Relaxed structures from a DFT study of these cases:
- cleavage on the (211) plane of TiN (Fm-3m)
- the (211) surface of TiN (Fm-3m); cut between atomic planes 0.86 Å apart, with Ti and N outermost on both sides

They can include metastable forms, forms that only their symmetry keeps from distorting, and reference structures, such as a clean host or a free molecule. Many lattices were held, and may come from another functional. Learned potentials proposed many of the starting structures, and made any amorphous part.

A slab (18 N and 18 Ti atoms), relaxed in r2SCAN with the first 10 atoms held:
36
Lattice="2.9921 0 0 0 7.329 0 0 0 28" pbc="T T F"
Ti 1.496 0 12.296
N 1.496 3.665 12.296
N 0 1.222 13.16
Ti 0 4.886 13.16
Ti 1.496 2.443 14.024
N 1.496 6.108 14.024
Ti 0 0 14.887
N 0 3.665 14.887
N 1.496 1.222 15.751
Ti 1.496 4.886 15.751
Ti 0 2.477 6.429
N 1.496 3.652 7.057
Ti 1.496 0.032 7.219
N 0 1.196 7.973
Ti 0 4.805 7.994
N 1.496 6.104 8.799
Ti 1.496 2.408 8.865
N 0 3.676 9.71
Ti 0 7.312 9.683
Ti 1.496 4.906 10.54
N 1.496 1.207 10.586
N 0 6.104 11.432
Ti 0 2.459 11.459
Ti 0 2.459 16.607
N 0 6.114 16.605
N 1.496 3.631 17.47
Ti 1.496 7.304 17.5
Ti 0 4.84 18.254
N 0 1.202 18.352
N 1.496 6.075 19.197
Ti 1.496 2.385 19.352
N 0 3.638 19.973
Ti 0 0.035 20.328
N 1.496 1.138 20.761
Ti 1.496 4.948 20.822
N 0 5.877 21.555

A slab (18 N and 18 Ti atoms), relaxed in r2SCAN with the first 8 atoms held:
36
Lattice="2.9921 0 0 0 7.329 0 0 0 27.2" pbc="T T F"
Ti 1.496 0 12.296
N 1.496 3.665 12.296
N 0 1.222 13.16
Ti 0 4.886 13.16
Ti 1.496 2.443 14.024
N 1.496 6.108 14.024
Ti 0 0 14.887
N 0 3.665 14.887
N 0 6.197 6.42
Ti 0 2.455 6.481
Ti 1.496 7.179 7.027
N 1.496 3.606 7.107
Ti 0 4.883 7.866
N 0 1.242 7.977
N 1.496 6.122 8.822
Ti 1.496 2.441 8.919
Ti 0 0.037 9.668
N 0 3.691 9.707
N 1.496 1.207 10.587
Ti 1.496 4.882 10.568
Ti 0 2.444 11.438
N 0 6.112 11.421
Ti 1.496 4.885 15.745
N 1.496 1.217 15.763
Ti 0 2.447 16.615
N 0 6.122 16.596
N 1.496 3.638 17.477
Ti 1.496 7.292 17.516
Ti 0 4.888 18.265
N 0 1.207 18.362
N 1.496 6.087 19.206
Ti 1.496 2.446 19.317
N 0 3.723 20.077
Ti 0 0.15 20.157
Ti 1.496 4.874 20.702
N 1.496 1.132 20.763

A slab (18 N and 18 Ti atoms, net moment 0.8 μB), relaxed in r2SCAN with the first 10 atoms held:
36
Lattice="2.9921 0 0 0 7.329 0 0 0 28" pbc="T T F"
Ti 1.496 0 12.296
N 1.496 3.665 12.296
N 0 1.222 13.16
Ti 0 4.886 13.16
Ti 1.496 2.443 14.024
N 1.496 6.108 14.024
Ti 0 0 14.887
N 0 3.665 14.887
N 1.496 1.222 15.751
Ti 1.496 4.886 15.751
Ti 0 2.489 6.405
N 1.496 3.668 7.064
Ti 1.496 0.022 7.236
N 0 1.195 7.97
Ti 0 4.801 7.989
Ti 1.496 2.408 8.849
N 1.496 6.104 8.805
N 0 3.674 9.708
Ti 0 7.319 9.692
Ti 1.496 4.91 10.549
N 1.496 1.214 10.586
N 0 6.108 11.435
Ti 0 2.459 11.463
Ti 0 2.458 16.609
N 0 6.114 16.602
N 1.496 3.629 17.469
Ti 1.496 7.301 17.5
Ti 0 4.839 18.253
N 0 1.2 18.351
N 1.496 6.073 19.197
Ti 1.496 2.383 19.351
N 0 3.635 19.974
Ti 0 0.032 20.328
N 1.496 1.135 20.76
Ti 1.496 4.945 20.822
N 0 5.874 21.555

A slab (18 N and 18 Ti atoms, net moment 1.7 μB), relaxed in r2SCAN with the first 8 atoms held:
36
Lattice="2.9921 0 0 0 7.329 0 0 0 27.2" pbc="T T F"
Ti 1.496 0 12.296
N 1.496 3.665 12.296
N 0 1.222 13.16
Ti 0 4.886 13.16
Ti 1.496 2.443 14.024
N 1.496 6.108 14.024
Ti 0 0 14.887
N 0 3.665 14.887
N 0 6.199 6.432
Ti 0 2.475 6.468
N 1.496 3.619 7.11
Ti 1.496 7.171 7.056
Ti 0 4.878 7.87
N 0 1.243 7.972
N 1.496 6.119 8.827
Ti 1.496 2.44 8.908
Ti 0 0.05 9.668
N 0 3.687 9.71
N 1.496 1.215 10.591
Ti 1.496 4.889 10.568
Ti 0 2.444 11.443
N 0 6.114 11.42
Ti 1.496 4.886 15.741
N 1.496 1.215 15.763
Ti 0 2.44 16.616
N 0 6.115 16.592
N 1.496 3.643 17.473
Ti 1.496 7.28 17.515
Ti 0 4.89 18.276
N 0 1.211 18.356
N 1.496 6.087 19.212
Ti 1.496 2.452 19.313
Ti 0 0.159 20.127
N 0 3.711 20.073
Ti 1.496 4.855 20.715
N 1.496 1.131 20.751
